Relaxed surfaces of ZrBi (Cmcm)

Miller indices refer to the conventional cell with roughly a = 3.9 Å, b = 10.8 Å, c = 14.3 Å. A slab's termination, or an adsorbate's site, needn't be the most stable one. Unless it was free, the lattice is the bulk crystal's, which may come from another functional.

A (001) slab with Bi4 beyond the crystal's formula (8 Bi and 4 Zr atoms), relaxed in r2SCAN:
12
Lattice="3.8833 0 0 1.9417 5.4219 0 0 0 28.0174" pbc="T T F"
Bi 3.883 2.262 7.274
Bi 1.942 0.073 8.182
Zr 3.883 1.255 10.289
Bi 1.942 3.55 10.443
Zr 3.883 4.635 12.475
Bi 3.883 1.529 13.246
Bi 1.942 3.893 14.772
Zr 1.942 0.787 15.543
Bi 3.883 1.872 17.574
Zr 1.942 4.167 17.728
Bi 3.883 5.348 19.835
Bi 1.942 3.16 20.743

A (001) slab with Bi2 beyond the crystal's formula (8 Bi and 6 Zr atoms), relaxed in r2SCAN:
14
Lattice="3.8833 0 0 1.9417 5.4219 0 0 0 30.9043" pbc="T T F"
Bi 1.942 4.214 7.512
Bi 3.883 1.539 8.904
Zr 3.883 4.677 9.846
Zr 3.883 1.227 11.849
Bi 1.942 3.528 11.835
Zr 3.883 4.655 13.876
Bi 3.883 1.529 14.746
Bi 1.942 3.893 16.158
Zr 1.942 0.767 17.028
Bi 3.883 1.894 19.069
Zr 1.942 4.195 19.055
Zr 1.942 0.745 21.059
Bi 1.942 3.883 22
Bi 3.883 1.207 23.392

A (001) slab with Bi4 beyond the crystal's formula (16 Bi and 12 Zr atoms), relaxed in r2SCAN:
28
Lattice="5.7591 0 0 -2.6185 7.312 0 0 0 29.4608" pbc="T T F"
Bi 3.34 3.444 7.077
Bi 0.46 0.552 7.237
Bi 0.871 6.57 7.518
Zr 0.461 3.594 7.646
Zr 4.315 1.52 9.539
Zr 3.041 5.255 9.517
Bi 1.471 0.543 10.388
Bi 0.12 4.139 10.411
Bi 3.013 3.157 11.824
Bi 1.676 6.799 11.83
Zr 0.071 2.064 12.713
Zr -1.241 5.757 12.688
Bi 1.792 0.637 14.73
Zr 3.314 3.27 14.73
Bi 0.462 4.293 14.73
Zr 2.014 6.889 14.73
Zr 0.071 2.064 16.748
Zr -1.241 5.757 16.773
Bi 3.013 3.157 17.637
Bi 1.676 6.799 17.631
Bi 0.12 4.139 19.049
Bi 1.471 0.543 19.073
Zr 4.315 1.52 19.921
Zr 3.041 5.255 19.944
Zr 0.461 3.594 21.814
Bi 0.871 6.57 21.943
Bi 0.46 0.552 22.224
Bi 3.34 3.444 22.384

A (001) slab with Bi2 beyond the crystal's formula (14 Bi and 12 Zr atoms), relaxed in r2SCAN:
26
Lattice="5.7591 0 0 -2.6185 7.312 0 0 0 30.9043" pbc="T T F"
Bi 1.106 0.4 7.534
Bi 3.171 3.19 8.879
Bi 1.696 6.781 8.893
Zr 0.156 2.052 9.818
Zr -1.242 5.796 9.844
Zr 3.299 3.261 11.846
Bi 0.478 4.298 11.804
Zr 2.019 6.893 11.832
Bi 1.798 0.639 11.87
Zr 0.076 2.097 13.88
Zr -1.237 5.739 13.884
Bi 3.019 3.143 14.729
Bi 1.699 6.793 14.73
Bi 1.431 0.513 16.175
Bi 0.132 4.175 16.174
Zr 4.374 1.559 17.024
Zr 3.068 5.229 17.02
Bi 2.652 3.017 19.034
Zr 1.15 0.395 19.059
Zr -0.188 4.075 19.072
Bi 1.353 6.669 19.1
Zr 4.294 1.604 21.087
Zr 3.074 5.172 21.061
Bi 1.279 0.466 22.025
Bi 0.136 4.187 22.012
Bi 3.343 3.256 23.371

A (001) slab with Zr2 beyond the crystal's formula (6 Bi and 8 Zr atoms), relaxed in r2SCAN:
14
Lattice="3.8833 0 0 1.9417 5.4219 0 0 0 30.9043" pbc="T T F"
Bi 3.883 0.38 8.268
Zr 1.942 2.481 9.193
Zr 3.883 4.618 10.202
Zr 3.883 1.174 11.586
Bi 1.942 3.43 12.081
Zr 3.883 4.646 13.97
Bi 3.883 1.512 14.639
Bi 1.942 3.91 16.265
Zr 1.942 0.776 16.934
Bi 3.883 1.991 18.824
Zr 1.942 4.248 19.319
Zr 1.942 0.803 20.702
Zr 3.883 2.941 21.711
Bi 1.942 5.042 22.636

A (001) slab (14 Bi and 14 Zr atoms), relaxed in r2SCAN:
28
Lattice="5.7591 0 0 -2.6185 7.312 0 0 0 30.9043" pbc="T T F"
Bi 1.61 6.207 7.801
Bi -1.064 3.815 8.335
Bi 1.536 0.32 8.74
Zr 1.698 3.21 9.009
Zr 4.41 1.311 9.883
Zr 3.13 5.459 10.253
Zr -0.07 3.928 11.613
Zr 1.081 0.565 11.764
Bi 2.748 3.009 11.903
Bi 1.2 6.654 12.053
Zr 4.374 1.55 13.938
Zr 3.056 5.232 13.928
Bi 0.127 4.161 14.633
Bi 1.429 0.519 14.724
Bi 3.021 3.137 16.181
Bi 1.704 6.807 16.271
Zr 0.076 2.106 16.966
Zr -1.225 5.736 16.976
Bi 0.631 4.314 18.851
Bi 1.702 0.647 19.001
Zr 3.368 3.091 19.14
Zr 1.901 7.04 19.291
Zr -1.299 5.509 20.651
Zr 0.04 2.345 21.022
Zr 2.752 0.446 21.895
Bi 2.914 3.336 22.164
Bi 2.895 7.153 22.569
Bi 0.222 4.76 23.103
